Relaxed structures: Im-3m Na(110) on Pm-3m LaSn3(110)

8 cells of Na(110) on 3 of LaSn3(110), with [001] along [1-11]; the film is strained by −1.0% and −1.0% in the plane and +1.1% along its normal. The learned potential PET-MAD placed the film on the substrate, for up to three pairs of terminations. DFT then relaxed up to 6 Å on each side of the interface, with the rest of the substrate held and the rest of the film rigid, and the same atoms of each slab alone.

The interface (La12Na32Sn36), relaxed in r2SCAN+rVV10:
80
Lattice="4.7812 6.7616 0 -9.5623 6.7616 0 0 0 38.4" pbc="T T F"
Sn -7.196 8.316 7.639
Sn -2.415 8.316 7.639
Sn 2.366 8.316 7.639
Sn -4.81 6.716 8.666
Sn -0.029 6.716 8.666
Sn -4.81 13.478 8.666
La -0.007 3.381 9.182
La -4.788 10.143 9.182
La -0.006 10.143 9.182
Sn -7.167 8.202 10.61
Sn -2.385 8.202 10.61
Sn 2.396 8.202 10.61
Sn -2.394 5.01 10.863
Sn 2.387 5.01 10.863
Sn -2.394 11.772 10.863
Sn -4.789 3.389 12.417
Sn -0.008 3.389 12.417
Sn -4.789 10.15 12.417
La -0.001 0.038 12.462
La -4.782 6.799 12.462
La -0.001 6.799 12.462
Sn -2.391 1.69 14.069
Sn -7.172 5.071 14.069
Sn -2.391 5.071 14.069
Sn 2.391 5.071 14.069
Sn -7.172 8.452 14.069
Sn -2.391 8.452 14.069
La -4.823 3.42 15.64
Sn -9.484 6.798 15.701
La 0.007 3.404 15.767
Sn -4.7 6.749 15.808
Sn -0.054 6.787 15.751
La -4.742 10.185 15.764
Sn 2.305 8.441 17.31
Sn -2.371 8.499 17.428
Sn -2.47 4.952 17.456
Sn 2.403 5.057 17.454
Sn -7.062 8.515 17.454
Sn -2.346 11.762 17.629
La 0.013 0.058 18.867
La -0.096 6.637 18.987
Sn -0.057 10.044 19.011
La -4.698 6.719 19.111
Sn 0.559 3.316 19.327
Sn -4.859 10.222 19.293
Na -2.2 3.409 20.428
Sn 2.505 5.19 20.67
Na -2.396 9.158 20.933
Sn -7.334 5.612 21.049
Na -6.921 8.666 21.406
Sn -2.152 6.286 21.812
Na -4.716 4.457 22.082
Na -0.462 0.707 22.259
Na 0.711 7.667 22.259
Na 0.17 4.278 22.437
Na -4.775 10.841 22.466
Na -4.279 6.862 24.078
Na -7.625 6.069 24.551
Na -1.882 9.47 24.602
Na -2.936 3.138 24.777
Na -0.993 6.207 24.946
Na 2.679 6.172 24.968
Na 0.529 2.515 25.209
Na -5.656 9.633 25.305
Na -0.739 1.078 27.912
Na -5.52 4.459 27.912
Na -1.934 4.459 27.912
Na 1.651 4.459 27.912
Na -6.716 7.84 27.912
Na -3.13 7.84 27.912
Na 0.456 7.84 27.912
Na -4.325 11.221 27.912
Na -3.13 2.773 30.899
Na 0.456 2.773 30.899
Na -7.911 6.154 30.899
Na -4.325 6.154 30.899
Na -0.739 6.154 30.899
Na 2.847 6.154 30.899
Na -5.52 9.534 30.899
Na -1.934 9.534 30.899

The strained slab of Im-3m Na(110) alone (Na32), relaxed in r2SCAN+rVV10:
32
Lattice="4.7812 6.7616 0 -9.5623 6.7616 0 0 0 22.4" pbc="T T F"
Na -0.702 1.082 6.718
Na -5.483 4.463 6.718
Na -1.897 4.463 6.718
Na 1.689 4.463 6.718
Na -6.678 7.844 6.718
Na -3.092 7.844 6.718
Na 0.493 7.844 6.718
Na -4.288 11.224 6.718
Na -3.092 2.772 9.708
Na 0.494 2.772 9.708
Na -7.874 6.153 9.708
Na -4.288 6.153 9.708
Na -0.702 6.153 9.708
Na 2.884 6.153 9.708
Na -5.483 9.534 9.708
Na -1.897 9.534 9.708
Na -0.701 1.077 12.695
Na -5.482 4.457 12.695
Na -1.896 4.457 12.695
Na 1.69 4.457 12.695
Na -6.677 7.838 12.695
Na -3.091 7.838 12.695
Na 0.495 7.838 12.695
Na -4.287 11.219 12.695
Na -3.091 2.771 15.682
Na 0.495 2.771 15.682
Na -7.872 6.152 15.682
Na -4.286 6.152 15.682
Na -0.701 6.152 15.682
Na 2.885 6.152 15.682
Na -5.482 9.533 15.682
Na -1.896 9.533 15.682

The interface (La12Na32Sn36), relaxed in r2SCAN+rVV10:
80
Lattice="4.7812 6.7616 0 -9.5623 6.7616 0 0 0 36" pbc="T T F"
Sn -4.785 3.388 6.551
Sn -0.004 3.388 6.551
Sn -4.785 10.15 6.551
La 0 0.006 6.922
La -4.781 6.767 6.922
La 0 6.767 6.922
Sn -2.39 1.873 8.145
Sn -2.389 4.894 8.141
Sn 2.392 4.894 8.141
Sn -7.171 8.635 8.145
Sn -2.39 8.635 8.145
Sn -2.389 11.656 8.141
Sn -0.001 -0.001 10.08
La -0.002 3.381 10.089
Sn -4.782 6.761 10.08
Sn -0.001 6.761 10.08
La -4.784 10.143 10.089
La -0.002 10.143 10.089
Sn -2.391 1.69 11.658
Sn -7.172 5.071 11.658
Sn -2.391 5.071 11.658
Sn 2.391 5.071 11.658
Sn -7.172 8.452 11.658
Sn -2.391 8.452 11.658
La 0 0 13.349
Sn -4.781 3.381 13.349
Sn 0 3.381 13.349
La -4.781 6.762 13.349
La 0 6.762 13.349
Sn -4.781 10.142 13.349
Sn -2.392 1.721 14.986
Sn -2.405 5.035 14.988
Sn 2.39 5.042 14.989
Sn -7.16 8.489 14.989
Sn -2.389 8.497 14.969
Sn -2.393 11.79 14.969
La -0.001 3.38 16.562
La -0.002 10.122 16.61
La -4.781 10.165 16.609
Sn -4.783 6.763 16.738
Sn -0.011 0.01 16.83
Sn 0.009 6.752 16.806
Sn -2.385 5.219 18.248
Sn -7.101 5.277 18.199
Sn -2.461 8.245 18.195
Sn 2.354 5.255 18.323
Sn -7.174 8.309 18.252
Sn 2.418 8.273 18.319
Na -4.769 6.762 20.088
Na 0.02 3.367 20.214
Na -0.591 6.853 20.243
Na -8.812 6.663 20.361
Na -3.621 3.406 20.523
Na -5.889 10.133 20.508
Na -2.359 10.128 20.679
Na 2.448 6.778 21.154
Na -2.299 5.187 23.35
Na -7.181 8.345 23.377
Na -5.875 5.09 23.525
Na -3.619 8.427 23.528
Na 1.203 4.926 23.647
Na 0.016 8.434 23.593
Na -4.728 11.838 23.61
Na -1.124 1.837 23.667
Na -3.549 3.378 26.589
Na 0.037 3.378 26.589
Na -8.331 6.759 26.589
Na -4.745 6.759 26.589
Na -1.159 6.759 26.589
Na 2.427 6.759 26.589
Na -5.94 10.139 26.589
Na -2.354 10.139 26.589
Na -1.159 1.692 29.577
Na -5.94 5.072 29.577
Na -2.354 5.072 29.577
Na 1.232 5.072 29.577
Na -7.135 8.453 29.577
Na -3.549 8.453 29.577
Na 0.037 8.453 29.577
Na -4.745 11.834 29.577

The interface (La12Na32Sn36), relaxed in r2SCAN+rVV10:
80
Lattice="4.7812 6.7616 0 -9.5623 6.7616 0 0 0 36" pbc="T T F"
Sn -7.181 8.199 6.549
Sn -2.399 8.199 6.549
Sn 2.382 8.199 6.549
Sn -7.173 5.315 6.572
Sn -2.392 5.315 6.572
Sn 2.389 5.315 6.572
Sn -4.784 6.759 7.958
Sn -0.003 6.759 7.958
Sn 4.778 6.759 7.958
La -0.002 3.378 8.094
La -4.783 10.14 8.094
La -0.002 10.14 8.094
Sn -2.386 1.723 9.768
Sn -2.39 5.033 9.774
Sn 2.391 5.033 9.774
Sn -7.168 8.485 9.768
Sn -2.386 8.485 9.768
Sn -2.39 11.795 9.774
La 0 0 11.402
Sn -4.781 3.381 11.402
Sn 0 3.381 11.402
La -4.781 6.762 11.402
La 0 6.762 11.402
Sn -4.781 10.142 11.402
Sn -2.391 1.69 13.092
Sn -7.172 5.071 13.092
Sn -2.391 5.071 13.092
Sn 2.391 5.071 13.092
Sn -7.172 8.452 13.092
Sn -2.391 8.452 13.092
Sn -0.001 0.011 14.669
La -4.78 3.388 14.714
La 0.001 3.389 14.703
Sn -4.787 6.768 14.654
Sn 0.008 6.776 14.655
La -4.787 10.153 14.701
Sn -2.388 4.995 16.52
Sn 2.378 4.979 16.546
Sn -2.4 8.601 16.549
Sn -2.367 1.903 16.648
Sn -7.165 8.618 16.583
Sn -2.414 11.702 16.579
La 0 0.019 17.831
La -4.788 6.761 17.793
La -0.004 6.815 17.795
Sn -4.795 3.409 18.24
Sn 0.07 3.401 18.233
Sn -4.858 10.176 18.228
Na -2.175 4.927 20.125
Na -2.654 8.652 20.136
Na 1.999 5.084 20.314
Na -6.843 8.519 20.29
Na -5.608 5.05 20.906
Na 0.725 8.556 20.937
Na -0.688 1.812 20.955
Na -4.194 11.746 20.987
Na -4.181 6.936 23.44
Na -0.714 6.69 23.467
Na 0.591 3.486 23.721
Na 2.888 6.762 23.694
Na -7.779 6.863 23.685
Na -5.492 10.133 23.749
Na -3.02 3.523 23.793
Na -1.869 10.106 23.792
Na -0.653 1.74 26.733
Na -5.434 5.121 26.733
Na -1.848 5.121 26.733
Na 1.738 5.121 26.733
Na -6.629 8.502 26.733
Na -3.043 8.502 26.733
Na 0.543 8.502 26.733
Na -4.238 11.883 26.733
Na -3.043 3.435 29.721
Na 0.543 3.435 29.721
Na -7.824 6.816 29.721
Na -4.238 6.816 29.721
Na -0.652 6.816 29.721
Na 2.934 6.816 29.721
Na -5.434 10.196 29.721
Na -1.848 10.196 29.721
